Relaxed structures: R-3m NaScO2(10-14) on P63/mmc MoTe2(0001)

4 cells of NaScO2(10-14) on 7 of MoTe2(0001), with [1-210] along [1-100]; the film is strained by −2.7% and −4.2% in the plane and +2.3% along its normal. The learned potential PET-MAD placed the film on the substrate, for up to three pairs of terminations. DFT then relaxed up to 6 Å on each side of the interface, with the rest of the substrate held and the rest of the film rigid, and the same atoms of each slab alone.

The interface (28 Mo, 32 Na, 64 O, 32 Sc and 56 Te atoms), relaxed in r2SCAN+rVV10:
212
Lattice="0 6.1415 0 -12.4104 -3.0708 0 0 0 57.6" pbc="T T F"
Te -10.642 -2.047 6.582
Te -8.87 1.024 6.582
Te -5.324 1.024 6.582
Te -1.778 1.024 6.582
Te -7.097 4.094 6.582
Te -3.551 4.094 6.582
Te -0.005 4.094 6.582
Mo -8.872 -1.023 8.372
Mo -5.326 -1.023 8.372
Mo -10.644 2.048 8.372
Mo -7.099 2.048 8.372
Mo -3.553 2.048 8.372
Mo -0.007 2.048 8.372
Mo -1.78 5.119 8.372
Te -10.643 -2.047 10.166
Te -8.87 1.023 10.166
Te -5.325 1.024 10.166
Te -1.779 1.024 10.166
Te -7.098 4.094 10.166
Te -3.552 4.094 10.166
Te -0.006 4.094 10.166
Te -8.865 -1.024 13.644
Te -5.319 -1.024 13.644
Te -10.637 2.047 13.644
Te -7.092 2.047 13.644
Te -3.546 2.047 13.644
Te 0 2.047 13.644
Te -1.773 5.118 13.644
Mo -10.637 -2.047 15.439
Mo -8.865 1.024 15.439
Mo -5.319 1.024 15.439
Mo -1.773 1.024 15.439
Mo -7.092 4.094 15.439
Mo -3.546 4.094 15.439
Mo 0 4.094 15.439
Te -8.865 -1.024 17.234
Te -5.319 -1.024 17.234
Te -10.637 2.047 17.234
Te -7.092 2.047 17.234
Te -3.546 2.047 17.234
Te 0 2.047 17.234
Te -1.773 5.118 17.234
Te -10.637 -2.047 20.763
Te -8.865 1.024 20.763
Te -5.319 1.024 20.763
Te -1.773 1.024 20.763
Te -7.092 4.094 20.763
Te -3.546 4.094 20.763
Te 0 4.094 20.763
Mo -8.865 -1.024 22.559
Mo -5.319 -1.024 22.559
Mo -10.637 2.047 22.559
Mo -7.092 2.047 22.559
Mo -3.546 2.047 22.559
Mo 0 2.047 22.559
Mo -1.773 5.118 22.559
Te -10.637 -2.047 24.354
Te -8.865 1.024 24.354
Te -5.319 1.024 24.354
Te -1.773 1.024 24.354
Te -7.092 4.094 24.354
Te -3.546 4.094 24.354
Te 0 4.094 24.354
Te -12.402 -1.042 27.842
Te -8.857 -1.036 27.839
Te -5.311 -1.037 27.836
Te -10.631 2.034 27.838
Te -7.087 2.03 27.844
Te -3.538 2.031 27.839
Te -1.768 5.106 27.838
Mo -10.624 -2.064 29.636
Mo -12.404 1.01 29.627
Mo -8.866 1.008 29.637
Mo -5.309 1.006 29.634
Mo -1.766 1.009 29.637
Mo -7.082 4.083 29.629
Mo -3.541 4.079 29.63
Te -12.393 -1.034 31.425
Te -8.851 -1.038 31.423
Te -5.308 -1.041 31.425
Te -10.644 2.033 31.425
Te -7.086 2.036 31.418
Te -3.542 2.039 31.424
Te -1.768 5.099 31.418
Na -8.095 -1.06 34.603
O -9.826 0.474 34.569
O -3.62 0.475 34.568
Na -8.097 2.011 34.582
Na -1.887 2.011 34.552
O -3.619 3.549 34.577
O -9.826 3.551 34.567
Na -1.895 5.082 34.63
Sc -11.137 -1.058 34.794
Sc -4.928 -1.059 34.785
Sc -11.129 2.012 34.79
Sc -4.924 2.012 34.805
O -6.379 0.479 34.877
O -0.176 0.473 34.877
O -6.379 3.545 34.877
O -0.175 3.55 34.876
O -11.249 -1.06 36.846
O -5.046 -1.06 36.849
O -11.249 2.011 36.849
O -5.043 2.01 36.851
Na -9.548 0.476 37.025
Sc -6.483 0.474 36.995
Na -3.342 0.475 37.026
Sc -0.277 0.475 36.994
Na -9.548 3.545 37.024
Sc -6.482 3.548 36.995
Na -3.342 3.546 37.026
Sc -0.277 3.546 36.994
O -7.865 -1.06 37.191
O -7.863 2.011 37.192
O -1.658 2.01 37.193
O -1.659 5.081 37.191
O -6.501 0.474 39.152
O -0.295 0.474 39.152
O -6.501 3.546 39.152
O -0.295 3.546 39.152
Na -11.012 -1.062 39.319
Sc -7.905 -1.06 39.332
Na -4.807 -1.062 39.319
Na -11.012 2.009 39.318
Sc -7.905 2.011 39.331
Na -4.807 2.009 39.319
Sc -1.699 2.011 39.332
Sc -1.7 5.082 39.332
O -9.311 0.471 39.488
O -3.105 0.471 39.488
O -9.311 3.541 39.488
O -3.105 3.541 39.488
O -7.975 -1.045 41.482
O -7.975 2.026 41.482
O -1.77 2.026 41.482
O -1.77 5.096 41.482
Sc -9.378 0.48 41.642
Na -6.276 0.48 41.641
Sc -3.173 0.48 41.642
Na -0.071 0.48 41.641
Sc -9.378 3.551 41.642
Na -6.276 3.551 41.641
Sc -3.173 3.551 41.642
Na -0.071 3.551 41.641
O -10.784 -1.065 41.8
O -4.578 -1.065 41.8
O -10.784 2.006 41.8
O -4.578 2.006 41.8
O -9.448 0.49 43.794
O -3.243 0.49 43.794
O -9.448 3.561 43.794
O -3.243 3.561 43.794
Sc -10.851 -1.055 43.953
Na -7.749 -1.056 43.953
Sc -4.646 -1.055 43.953
Sc -10.851 2.016 43.953
Na -7.749 2.015 43.953
Sc -4.646 2.016 43.953
Na -1.544 2.015 43.953
Na -1.544 5.086 43.953
O -12.257 -2.6 44.112
O -12.257 0.471 44.112
O -6.051 0.471 44.112
O -6.051 3.541 44.112
O -10.921 -1.045 46.106
O -4.716 -1.045 46.106
O -10.921 2.026 46.106
O -4.716 2.026 46.106
Sc -12.324 -2.59 46.265
Sc -12.324 0.48 46.265
Na -9.222 0.48 46.265
Sc -6.119 0.48 46.265
Na -3.017 0.48 46.265
Na -9.222 3.551 46.265
Sc -6.119 3.551 46.265
Na -3.017 3.551 46.265
O -7.524 -1.065 46.423
O -7.524 2.006 46.423
O -1.319 2.006 46.423
O -1.319 5.077 46.423
O -12.384 -2.595 48.386
O -12.384 0.476 48.386
O -6.179 0.476 48.386
O -6.179 3.547 48.386
Na -10.7 -1.057 48.552
Sc -7.551 -1.06 48.584
Na -4.494 -1.057 48.552
Na -10.7 2.014 48.552
Sc -7.551 2.011 48.584
Na -4.494 2.013 48.552
Sc -1.346 2.011 48.584
Sc -1.346 5.081 48.584
O -8.993 0.476 48.715
O -2.787 0.476 48.715
O -8.993 3.547 48.715
O -2.787 3.547 48.715
O -7.676 -1.06 50.705
O -7.676 2.01 50.705
O -1.471 2.01 50.705
O -1.471 5.081 50.705
Sc -9.139 0.476 50.756
Sc -2.934 0.476 50.756
Sc -9.139 3.546 50.756
Sc -2.934 3.546 50.756
Na -12.162 -2.595 51.048
O -10.43 -1.062 50.995
Na -12.162 0.476 51.048
Na -5.957 0.476 51.048
O -10.43 2.009 50.995
O -4.225 2.009 50.995
Na -5.957 3.547 51.048
O -4.225 5.08 50.995

The strained slab of R-3m NaScO2(10-14) alone (32 Na, 64 O and 32 Sc atoms), relaxed in r2SCAN+rVV10:
128
Lattice="0 6.1415 0 -12.4104 -3.0708 0 0 0 30.24" pbc="T T F"
Na -8.093 -1.067 6.864
O -9.823 0.468 6.903
O -3.618 0.468 6.902
Na -8.093 2.003 6.859
Na -1.888 2.004 6.862
O -9.823 3.539 6.902
O -3.618 3.539 6.901
Na -1.888 5.074 6.859
Sc -11.119 -1.067 7.146
Sc -4.914 -1.067 7.146
Sc -11.119 2.003 7.146
Sc -4.914 2.003 7.146
O -6.375 0.468 7.195
O -0.17 0.468 7.195
O -6.375 3.538 7.195
O -0.169 3.539 7.195
O -11.256 -1.068 9.187
O -5.051 -1.068 9.186
O -11.257 2.003 9.187
O -5.051 2.003 9.186
Sc -6.498 0.468 9.318
Sc -0.293 0.468 9.318
Sc -6.497 3.539 9.318
Sc -0.292 3.539 9.319
Na -9.552 0.468 9.36
Na -3.347 0.468 9.359
Na -9.552 3.538 9.359
Na -3.347 3.538 9.359
O -7.871 -1.067 9.519
O -7.871 2.003 9.52
O -1.666 2.003 9.519
O -1.666 5.074 9.52
O -6.513 0.468 11.477
O -0.308 0.468 11.477
O -6.513 3.539 11.477
O -0.308 3.538 11.477
Na -11.025 -1.069 11.643
Na -4.82 -1.068 11.643
Na -11.025 2.002 11.643
Na -4.819 2.002 11.642
Sc -7.917 -1.067 11.658
Sc -7.916 2.004 11.658
Sc -1.711 2.004 11.658
Sc -1.711 5.075 11.658
O -9.324 0.464 11.811
O -3.119 0.464 11.811
O -9.324 3.534 11.811
O -3.119 3.534 11.811
O -7.988 -1.052 13.805
O -7.988 2.019 13.805
O -1.783 2.019 13.805
O -1.783 5.09 13.805
Sc -9.392 0.473 13.964
Na -6.289 0.473 13.964
Sc -3.186 0.473 13.964
Na -0.084 0.473 13.964
Sc -9.392 3.544 13.964
Na -6.289 3.544 13.964
Sc -3.186 3.544 13.964
Na -0.084 3.544 13.964
O -10.797 -1.072 14.123
O -4.592 -1.072 14.123
O -10.797 1.999 14.123
O -4.592 1.999 14.123
O -9.461 0.483 16.117
O -3.256 0.483 16.117
O -9.461 3.554 16.117
O -3.256 3.554 16.117
Sc -10.864 -1.062 16.276
Na -7.762 -1.063 16.275
Sc -4.659 -1.062 16.276
Sc -10.864 2.009 16.276
Na -7.762 2.008 16.275
Sc -4.659 2.009 16.276
Na -1.557 2.008 16.275
Na -1.557 5.079 16.275
O -12.27 -2.607 16.434
O -12.27 0.464 16.434
O -6.065 0.464 16.434
O -6.065 3.534 16.434
O -10.934 -1.052 18.428
O -4.729 -1.052 18.428
O -10.934 2.019 18.428
O -4.729 2.019 18.428
Sc -12.337 -2.597 18.587
Sc -12.337 0.473 18.587
Na -9.235 0.473 18.587
Sc -6.132 0.473 18.587
Na -3.03 0.473 18.587
Na -9.235 3.544 18.587
Sc -6.132 3.544 18.587
Na -3.03 3.544 18.587
O -7.538 -1.072 18.746
O -7.538 1.999 18.746
O -1.332 1.999 18.746
O -1.332 5.07 18.746
O -12.397 -2.602 20.709
O -12.397 0.469 20.709
O -6.192 0.469 20.709
O -6.192 3.54 20.709
Na -10.713 -1.064 20.874
Sc -7.565 -1.067 20.907
Na -4.508 -1.064 20.874
Na -10.713 2.006 20.874
Sc -7.565 2.004 20.907
Na -4.508 2.007 20.874
Sc -1.359 2.004 20.907
Sc -1.359 5.074 20.907
O -9.006 0.469 21.037
O -2.801 0.469 21.037
O -9.006 3.54 21.037
O -2.801 3.54 21.037
O -7.69 -1.067 23.027
O -7.69 2.003 23.027
O -1.484 2.003 23.027
O -1.484 5.074 23.027
Sc -9.152 0.469 23.079
Sc -2.947 0.469 23.079
Sc -9.152 3.539 23.079
Sc -2.947 3.539 23.079
O -10.443 -1.069 23.317
O -10.443 2.002 23.317
O -4.238 2.002 23.317
O -4.238 5.073 23.317
Na -12.176 -2.602 23.37
Na -12.176 0.469 23.37
Na -5.97 0.469 23.37
Na -5.97 3.54 23.37
